Relaxed crystal structures

ReF6 (R-3m), relaxed in r2SCAN+rVV10:
{"group": "R-3m", "cell": {"a": 9.621, "c": 4.626}, "sites": [["Re", "3a", 0, 0, 0], ["F", "18h", 0.0916, 0.9084, 0.2206]]}

ReF3 (Pm-3m), relaxed in r2SCAN+rVV10:
{"group": "Pm-3m", "cell": {"a": 4.032}, "sites": [["Re", "1a", 0, 0, 0], ["F", "3d", 0.5, 0, 0]]}

ReF4 (P2/c), relaxed in r2SCAN+rVV10:
{"group": "P2/c", "cell": {"a": 4.878, "b": 5.469, "c": 5.57, "beta": 113.08}, "sites": [["Re", "2e", 0, 0.1514, 0.25], ["F", "4g", 0.2314, 0.1151, 0.0236], ["F", "4g", 0.2439, 0.3708, 0.4964]]}

ReF4 (Fdd2), relaxed in r2SCAN+rVV10:
{"group": "Fdd2", "cell": {"a": 9.991, "b": 9.492, "c": 5.48}, "sites": [["Re", "8a", 0, 0, 0], ["F", "16b", 0.1583, 0.1264, -0.0072], ["F", "16b", 0.0813, 0.8798, 0.2261]]}

GeReF8 (P4/mbm), relaxed in r2SCAN+rVV10:
{"group": "P4/mbm", "cell": {"a": 5.397, "c": 8.076}, "sites": [["Ge", "2c", 0, 0.5, 0.5], ["Re", "2a", 0, 0, 0], ["F", "4e", 0, 0, 0.2347], ["F", "4f", 0, 0.5, 0.2899], ["F", "4g", 0.1827, 0.6827, 0], ["F", "4h", 0.2501, 0.7501, 0.5]]}
